Relaxed structures from a DFT study of Al on Si's site next to interstitial C in SiC (P63mc); 4H polytype

They can include metastable forms, forms that only their symmetry keeps from distorting, and reference structures, such as a clean host or a free molecule. Many lattices were held, and may come from another functional. Learned potentials proposed many of the starting structures, and made any amorphous part.

A supercell with the defect (1 Al, 49 C and 47 Si atoms, net moment 1 μB), relaxed in r2SCAN:
97
Lattice="9.2337 5.3311 0 -9.2337 5.3311 0 0 5.3311 10.0772" pbc="T T T"
Al 1.69 2.579 0.039
Si -3.06 5.322 0.001
Si 6.107 5.255 0.004
Si 4.606 7.992 -0.001
Si 1.582 8.079 0.003
Si -1.741 2.45 0.064
Si 0.087 5.618 0.065
C -1.557 2.643 1.906
C -6.154 5.338 1.891
C -3.077 5.328 1.885
C 3.078 5.332 1.888
C 6.14 5.317 1.897
C 0.009 5.356 1.907
C -4.623 7.992 1.891
C -1.541 8 1.891
C 1.544 8.016 1.896
C 4.615 7.995 1.89
C -0.003 10.662 1.889
C 1.53 2.673 1.973
Si 0.008 1.775 2.528
Si -4.62 4.443 2.519
Si -1.541 4.442 2.504
Si 1.548 4.441 2.532
Si 4.608 4.432 2.528
Si -6.162 7.113 2.541
Si -3.083 7.106 2.515
Si 0.004 7.136 2.54
Si 3.078 7.107 2.517
Si 6.134 7.089 2.544
Si -1.543 9.776 2.521
Si 1.542 9.787 2.525
C -1.537 4.438 4.4
C 1.54 4.456 4.423
C -6.15 7.106 4.429
C -3.082 7.1 4.406
C 0.002 7.116 4.42
C 3.087 7.103 4.402
C 6.153 7.1 4.425
C -4.617 9.766 4.42
C -1.541 9.773 4.413
C 1.541 9.778 4.415
C 4.615 9.77 4.411
C -0.005 12.441 4.418
Si -3.08 5.325 5.031
Si -0.002 5.333 5.038
Si 3.081 5.332 5.04
Si -7.694 8.005 5.035
Si -4.616 7.992 5.043
Si -1.551 7.994 5.02
Si 1.558 7.993 5.021
Si 4.616 7.995 5.038
Si 7.695 7.996 5.039
Si -3.08 10.656 5.046
Si -0.002 10.673 5.023
Si 3.079 10.666 5.043
C -0.011 5.331 6.922
C -4.612 7.992 6.929
C -1.555 7.988 6.901
C 1.577 7.975 6.895
C 4.621 7.992 6.917
C -6.147 10.661 6.919
C -3.075 10.659 6.938
C -0.001 10.676 6.906
C 3.075 10.668 6.926
C 6.148 10.652 6.916
C -1.536 13.328 6.925
C 1.542 13.34 6.921
Si 0.042 8.857 7.416
Si -1.554 6.201 7.56
Si 1.539 6.201 7.554
Si -6.149 8.892 7.553
Si -3.078 8.88 7.553
Si 3.095 8.896 7.557
Si 6.153 8.876 7.553
Si 4.617 11.548 7.557
Si -4.618 11.552 7.557
Si -1.534 11.554 7.551
Si 1.548 11.573 7.561
Si 0.001 14.219 7.557
C -0.255 8.292 9.28
C 0.386 9.407 9.285
C 1.539 6.109 9.415
C 6.153 8.844 9.448
C -6.119 8.91 9.449
C 3.175 8.942 9.416
C -1.62 6.077 9.458
C -3.086 8.87 9.453
C -4.604 11.546 9.452
C -1.53 11.57 9.453
C 4.629 11.558 9.453
C 1.624 11.694 9.459
C 0 14.205 9.454
Si -6.141 10.659 10.071
Si 3.098 10.682 10.07
Si -4.605 13.319 10.071
Si -1.541 13.343 10.076
Si -0.007 15.968 10.07

A supercell with the defect (1 Al, 49 C and 47 Si atoms, net moment 1 μB), relaxed in HSE06:
97
Lattice="9.2337 5.3311 0 -9.2337 5.3311 0 0 5.3311 10.0772" pbc="T T T"
Al 1.698 2.575 0.042
Si -3.061 5.322 0.001
Si 6.107 5.255 0.004
Si 1.582 8.079 0.003
Si -1.744 2.449 0.065
Si 0.086 5.621 0.066
C -1.557 2.643 1.908
C -6.154 5.338 1.89
C -3.077 5.327 1.885
C 3.078 5.332 1.889
C 6.14 5.317 1.897
C 0.009 5.356 1.909
C -4.623 7.992 1.891
C -1.541 7.999 1.891
C 1.544 8.016 1.897
C 4.615 7.995 1.89
C -0.003 10.662 1.89
C 1.53 2.673 1.977
Si 0.007 1.774 2.529
Si -4.62 4.443 2.519
Si -1.541 4.442 2.505
Si 1.548 4.442 2.533
Si 4.608 4.432 2.528
Si -6.161 7.112 2.543
Si -3.083 7.106 2.515
Si 0.004 7.136 2.541
Si 3.079 7.107 2.516
Si 6.134 7.089 2.544
Si -1.543 9.776 2.52
Si 1.543 9.787 2.524
C -1.537 4.438 4.401
C 1.54 4.456 4.424
C -6.149 7.105 4.43
C -3.082 7.099 4.405
C 0.002 7.116 4.421
C 3.088 7.103 4.402
C 6.153 7.1 4.426
C -4.617 9.766 4.421
C -1.541 9.773 4.413
C 1.541 9.778 4.415
C 4.615 9.77 4.412
C -0.006 12.442 4.418
Si -3.08 5.325 5.031
Si -0.003 5.334 5.038
Si 3.081 5.332 5.04
Si -7.694 8.004 5.034
Si -4.616 7.991 5.043
Si -1.552 7.993 5.019
Si 1.558 7.993 5.019
Si 4.616 7.995 5.038
Si 7.695 7.996 5.039
Si -3.08 10.656 5.046
Si -0.002 10.673 5.022
Si 3.079 10.665 5.043
C -0.01 5.332 6.923
C -4.612 7.992 6.929
C -1.555 7.988 6.9
C 1.578 7.975 6.895
C 4.621 7.992 6.917
C -6.148 10.661 6.919
C -3.075 10.659 6.938
C -0.001 10.676 6.905
C 3.075 10.668 6.927
C 6.149 10.653 6.917
C -1.536 13.329 6.925
C 1.541 13.339 6.921
Si 0.041 8.858 7.407
Si -1.553 6.203 7.56
Si 1.539 6.201 7.554
Si -6.149 8.892 7.553
Si -3.078 8.88 7.553
Si 3.095 8.896 7.557
Si 6.153 8.877 7.553
Si 4.618 11.548 7.558
Si -4.618 11.553 7.557
Si -1.534 11.555 7.551
Si 1.547 11.571 7.561
Si 0.002 14.219 7.557
C -0.258 8.297 9.276
C 0.382 9.407 9.281
C 1.539 6.107 9.415
C 6.154 8.845 9.448
C -6.119 8.909 9.448
C 3.177 8.943 9.416
C -1.62 6.078 9.458
C -3.087 8.87 9.453
C -4.605 11.546 9.452
C -1.531 11.571 9.453
C 4.629 11.558 9.454
C 1.624 11.693 9.459
C 0 14.205 9.454
Si -6.141 10.657 10.07
Si 3.098 10.681 10.07
Si -4.604 13.32 10.07
Si -1.541 13.344 10.075
Si 4.605 13.323 10.076
Si -0.007 15.968 10.07

A supercell with the defect (1 Al, 49 C and 47 Si atoms, net moment 1 μB), relaxed in PBEsol:
97
Lattice="9.2337 5.3311 0 -9.2337 5.3311 0 0 5.3311 10.0772" pbc="T T T"
Al 1.693 2.577 0.044
Si -3.06 5.322 0.001
Si 6.104 5.252 0.006
Si 1.583 8.083 0.004
Si -1.741 2.448 0.066
Si 0.089 5.618 0.066
C -1.556 2.644 1.91
C -6.155 5.339 1.891
C -3.077 5.328 1.885
C 3.077 5.332 1.888
C 6.139 5.317 1.898
C 0.008 5.353 1.91
C -4.623 7.992 1.892
C -1.542 7.999 1.891
C 1.544 8.016 1.897
C 4.616 7.996 1.889
C -0.004 10.662 1.889
C 1.53 2.673 1.979
Si 0.006 1.774 2.53
Si -4.621 4.443 2.52
Si -1.541 4.442 2.506
Si 1.547 4.443 2.534
Si 4.607 4.433 2.529
Si -6.162 7.113 2.544
Si -3.083 7.106 2.515
Si 0.003 7.136 2.539
Si 3.078 7.107 2.515
Si 6.134 7.09 2.544
Si -1.544 9.776 2.52
Si 1.542 9.788 2.525
C -1.537 4.439 4.401
C 1.539 4.457 4.425
C -6.15 7.106 4.43
C -3.082 7.1 4.405
C 0.002 7.116 4.42
C 3.088 7.102 4.4
C 6.153 7.1 4.426
C -4.617 9.766 4.421
C -1.542 9.774 4.413
C 1.541 9.779 4.415
C 4.615 9.77 4.411
C -0.006 12.442 4.419
Si -3.08 5.325 5.032
Si -0.003 5.334 5.039
Si 3.081 5.333 5.041
Si -7.695 8.005 5.034
Si -4.616 7.992 5.045
Si -1.551 7.994 5.018
Si 1.559 7.993 5.017
Si 4.616 7.995 5.038
Si 7.694 7.997 5.04
Si -3.081 10.656 5.047
Si -0.003 10.673 5.022
Si 3.078 10.666 5.044
C -0.012 5.332 6.923
C -4.613 7.992 6.93
C -1.557 7.989 6.901
C 1.58 7.973 6.891
C 4.62 7.993 6.917
C -6.148 10.661 6.92
C -3.077 10.66 6.938
C -0.002 10.677 6.906
C 3.074 10.668 6.927
C 6.149 10.653 6.917
C -1.537 13.329 6.926
C 1.541 13.339 6.921
Si 0.044 8.857 7.407
Si -1.553 6.205 7.562
Si 1.537 6.203 7.552
Si -6.15 8.892 7.553
Si -3.078 8.881 7.553
Si 3.092 8.896 7.555
Si 6.152 8.878 7.553
Si 4.617 11.548 7.558
Si -4.62 11.554 7.557
Si -1.536 11.555 7.551
Si 1.546 11.57 7.563
Si 0.001 14.22 7.557
C -0.245 8.281 9.272
C 0.406 9.404 9.274
C 1.537 6.107 9.414
C 6.153 8.841 9.447
C -6.117 8.912 9.448
C 3.177 8.945 9.415
C -1.621 6.074 9.457
C -3.083 8.873 9.452
C -4.604 11.546 9.453
C -1.53 11.566 9.452
C 4.63 11.559 9.453
C 1.627 11.697 9.458
C 0 14.205 9.453
Si -6.139 10.66 10.072
Si 3.097 10.683 10.069
Si -4.605 13.317 10.073
Si -1.54 13.341 10.076
Si 4.608 13.323 10.076
Si -0.01 15.969 10.07

A supercell with the defect (1 Al, 49 C and 47 Si atoms, net moment 1 μB), relaxed in RPBE:
97
Lattice="9.2337 5.3311 0 -9.2337 5.3311 0 0 5.3311 10.0772" pbc="T T T"
Al 1.694 2.577 0.043
Si -3.06 5.322 0.001
Si 6.104 5.252 0.006
Si 1.583 8.084 0.004
Si -1.743 2.447 0.066
Si 0.088 5.621 0.067
C -1.556 2.644 1.91
C -6.154 5.339 1.891
C -3.077 5.328 1.885
C 3.077 5.332 1.888
C 6.139 5.317 1.898
C 0.008 5.354 1.91
C -4.624 7.991 1.892
C -1.542 7.999 1.891
C 1.544 8.016 1.897
C 4.616 7.996 1.89
C -0.004 10.662 1.889
C 1.529 2.673 1.977
Si 0.006 1.774 2.529
Si -4.621 4.443 2.52
Si -1.541 4.442 2.506
Si 1.547 4.442 2.533
Si 4.607 4.433 2.529
Si -6.162 7.113 2.543
Si -3.083 7.106 2.516
Si 0.003 7.136 2.54
Si 3.078 7.107 2.515
Si 6.134 7.09 2.544
Si -1.544 9.776 2.52
Si 1.542 9.788 2.525
C -1.537 4.439 4.401
C 1.539 4.457 4.424
C -6.15 7.106 4.43
C -3.082 7.1 4.405
C 0.002 7.116 4.42
C 3.088 7.102 4.4
C 6.153 7.1 4.426
C -4.617 9.766 4.421
C -1.542 9.774 4.412
C 1.541 9.779 4.415
C 4.615 9.77 4.411
C -0.006 12.442 4.419
Si -3.08 5.325 5.032
Si -0.003 5.334 5.038
Si 3.081 5.332 5.04
Si -7.695 8.005 5.034
Si -4.616 7.992 5.044
Si -1.551 7.994 5.018
Si 1.559 7.993 5.017
Si 4.616 7.995 5.037
Si 7.694 7.996 5.039
Si -3.081 10.656 5.046
Si -0.002 10.673 5.022
Si 3.078 10.666 5.043
C -0.011 5.332 6.923
C -4.613 7.992 6.93
C -1.557 7.989 6.901
C 1.58 7.973 6.892
C 4.621 7.993 6.917
C -6.148 10.661 6.919
C -3.077 10.66 6.939
C -0.002 10.677 6.906
C 3.074 10.668 6.926
C 6.148 10.653 6.917
C -1.537 13.329 6.926
C 1.541 13.339 6.921
Si 0.043 8.857 7.41
Si -1.553 6.205 7.561
Si 1.537 6.202 7.552
Si -6.15 8.892 7.553
Si -3.078 8.881 7.553
Si 3.093 8.896 7.556
Si 6.152 8.878 7.553
Si 4.617 11.548 7.558
Si -4.619 11.553 7.557
Si -1.535 11.555 7.551
Si 1.546 11.571 7.562
Si 0.001 14.22 7.557
C -0.248 8.282 9.275
C 0.403 9.406 9.278
C 1.538 6.107 9.414
C 6.153 8.841 9.447
C -6.117 8.912 9.447
C 3.177 8.944 9.415
C -1.621 6.073 9.457
C -3.084 8.873 9.452
C -4.604 11.546 9.452
C -1.531 11.567 9.452
C 4.63 11.559 9.453
C 1.628 11.697 9.458
C 0 14.204 9.453
Si -6.139 10.66 10.072
Si 3.097 10.683 10.069
Si -4.605 13.317 10.073
Si -1.54 13.341 10.076
Si 4.608 13.323 10.076
Si -0.009 15.969 10.07
